Relaxed structures: P-1 CaGe2O5(010) on P4/nmm BiOBr(001)

2 cells of CaGe2O5(010) on 5 of BiOBr(001), with [100] along [110]; the film is strained by +3.5% and +2.4% in the plane and −1.5% along its normal. The learned potential PET-MAD placed the film on the substrate, for up to three pairs of terminations. DFT then relaxed up to 6 Å on each side of the interface, with the rest of the substrate held and the rest of the film rigid, and the same atoms of each slab alone.

The strained slab of P-1 CaGe2O5(010) alone (16 Ca, 32 Ge and 80 O atoms), relaxed in r2SCAN+rVV10:
128
Lattice="3.9257 3.9257 0 -11.7771 7.8514 0 0 0 33.6" pbc="T T F"
O 3.279 3.708 6.69
O -2.609 7.634 6.69
Ca -1.076 6.417 7.832
Ca -6.965 10.343 7.832
O 0.361 4.005 7.866
Ge 2.156 4.22 7.867
O -5.528 7.93 7.866
Ge -3.733 8.145 7.867
O -1.757 2.012 8.35
O -7.646 5.938 8.35
O -2.014 4.62 8.844
O -7.902 8.546 8.844
O 2.828 3.098 9.156
Ge -0.627 3.206 9.214
O -3.061 7.024 9.156
Ge -6.516 7.131 9.214
O 0.631 1.733 9.575
Ge -3.495 5.27 9.645
O -5.257 5.659 9.575
Ge -9.384 9.196 9.645
O -4.165 3.423 10
O -10.054 7.349 10
O 0.346 4.421 10.577
O -5.543 8.347 10.577
Ge -3.249 2.203 10.923
O -1.511 2.59 10.897
Ge -9.137 6.129 10.923
O -7.4 6.516 10.897
Ca 3.467 4.213 11.019
Ca -2.421 8.139 11.019
O -2.803 5.611 11.265
O -8.691 9.537 11.265
O 0.057 6.182 12.589
O -5.832 10.108 12.589
O 0.575 1.407 12.817
Ca -0.483 3.806 12.806
O -5.313 5.332 12.817
Ge -3.583 5.699 12.804
Ca -6.371 7.732 12.806
Ge -9.472 9.624 12.804
O 2.451 3.498 13.204
O -3.438 7.424 13.204
O -2.699 4.532 13.788
O -8.587 8.458 13.788
O -1.582 2.146 14.002
O -7.47 6.072 14.002
Ge -0.382 0.766 14.357
Ge -3.325 2.729 14.357
Ge -6.27 4.692 14.357
Ge -9.213 6.654 14.357
O -1.139 7.244 14.719
O -7.027 11.17 14.719
O -0.025 4.855 14.928
O -5.914 8.781 14.928
O 0.71 1.962 15.508
O -5.179 5.888 15.508
Ge 0.86 3.688 15.911
O 2.59 4.056 15.898
Ca -2.245 5.582 15.91
Ge -5.029 7.614 15.911
O -3.299 7.982 15.898
Ca -8.133 9.508 15.91
O -2.744 3.2 16.095
O -8.632 7.126 16.095
O 0.144 3.695 17.512
O -5.745 7.621 17.512
Ca -0.357 1.315 17.701
Ge -3.458 3.208 17.698
Ca -6.246 5.241 17.701
O -1.262 6.767 17.711
Ge -9.347 7.133 17.698
O -7.151 10.693 17.711
O -3.313 4.933 18.098
O -9.201 8.858 18.098
O -2.573 2.041 18.683
O -8.462 5.967 18.683
O 2.469 3.58 18.897
O -3.419 7.506 18.897
Ge 0.726 4.163 19.252
Ge -2.219 6.127 19.251
Ge -5.162 8.089 19.252
Ge -8.108 10.052 19.251
O -1.014 4.753 19.613
O -6.902 8.679 19.613
O 0.1 2.364 19.823
O -5.788 6.29 19.823
O -5.054 3.397 20.403
O -10.942 7.323 20.403
Ge 0.985 1.197 20.805
Ca -2.119 3.091 20.804
Ge -4.904 5.123 20.805
O -3.174 5.491 20.792
Ca -8.008 7.016 20.804
O -9.062 9.417 20.792
O 1.307 4.635 20.99
O -4.582 8.56 20.99
O 0.201 1.285 22.342
O -5.687 5.21 22.342
Ca -2.126 6.606 22.586
Ca -8.014 10.531 22.586
O -1.066 4.309 22.701
Ge 0.673 4.685 22.662
O -6.954 8.234 22.701
Ge -5.216 8.611 22.662
O -2.924 2.466 23.022
O -8.813 6.391 23.022
O 1.581 3.465 23.594
O -4.307 7.391 23.594
Ge 0.91 1.62 23.957
O -3.218 5.151 24.019
Ge -4.978 5.545 23.957
O -9.106 9.077 24.019
Ge -1.953 3.684 24.391
O -5.415 3.793 24.448
Ge -7.841 7.61 24.391
O -11.303 7.719 24.448
O -0.563 2.277 24.767
O -6.452 6.203 24.767
O -0.825 4.876 25.266
O -6.713 8.802 25.266
O -2.945 2.88 25.739
Ge -0.817 6.6 25.737
O -8.834 6.806 25.739
Ge -6.706 10.526 25.737
Ca 2.403 4.402 25.755
Ca -3.486 8.328 25.755
O -1.952 7.117 26.906
O -7.841 11.043 26.906
